HfNb2 (Cmmm)

HfNb2 was built from TaNb2 (Cmmm; itself a constructed crystal) by replacing Ta by Hf.

r2SCAN: meta-GGA DFT (our DFT code), gave the structure
HSE06: hybrid DFT (our DFT code), relaxed for itself
PBEsol: plane-wave DFT (our DFT code), relaxed for itself
PET-MAD-S 1.6: machine-learned potential, relaxed for itself

Computing times, on virtual CPUs of a shared AMD EPYC server
Method | k-points | One run
r2SCAN (our DFT code) | 8×8×11 | 82 s on 1 CPU
r2SCAN (GPAW) | 8×8×11 | not given
PBEsol (our DFT code) | 8×8×11 | 45 s on 1 CPU
SCAN (VASP) | 8×8×11 | not given
MS1 (VASP) | 8×8×11 | not given
HSE06 (our DFT code) | 7×7×9 | 36 s on 8 CPUs
PET-MAD-S 1.6 | n/a | under 1 s on 1 CPU
One run is the wall time to compute the 6-atom cell from scratch, at fixed geometry with those k-points, plus any analysis of its bands, orbitals and charges, which differs between methods.

HSE06 tends to make a metal's bands too wide and its moments too large, so a GGA is often nearer to measurement. The density of states is a broadened average over interpolated bands, and can be 20% or more from the value at the Fermi level itself.

Orthorhombic, Cmmm (No. 65), with a = 4.818 Å, b = 14.461 Å, c = 3.343 Å
Nb 2a (0, 0, 0), 2c (0, 1/2, 1/2), 4j (0, 0.1492, 1/2)
Hf 4i (0, 0.3276, 0)

Property | r2SCAN | HSE06 | PBEsol | PET-MAD-S 1.6
Formation energy (eV/atom) | 0.058 | 0.081 | 0.055 | 0.064
Volume per atom (Å³) | 19.41 | 19.45 | 18.79 | 19.45
Bulk modulus (GPa) | n/a | n/a | 146 | 113
Density of states at E_F (states/eV per atom) | 1.25 | 0.90 | 1.39 | n/a
Shear modulus (GPa) | n/a | n/a | 46 | 25
Debye temperature from elasticity (K) | n/a | n/a | 261 | 194
Highest phonon at Γ (cm⁻¹) | 204 | 217 | 201 | 184

It has no band gap in r2SCAN, and the states at the Fermi level are mainly Nb d and Hf d. It has none in HSE06 either.

At 0 K, r2SCAN finds no imaginary vibration at the zone centre. In r2SCAN it is unstable against its elements.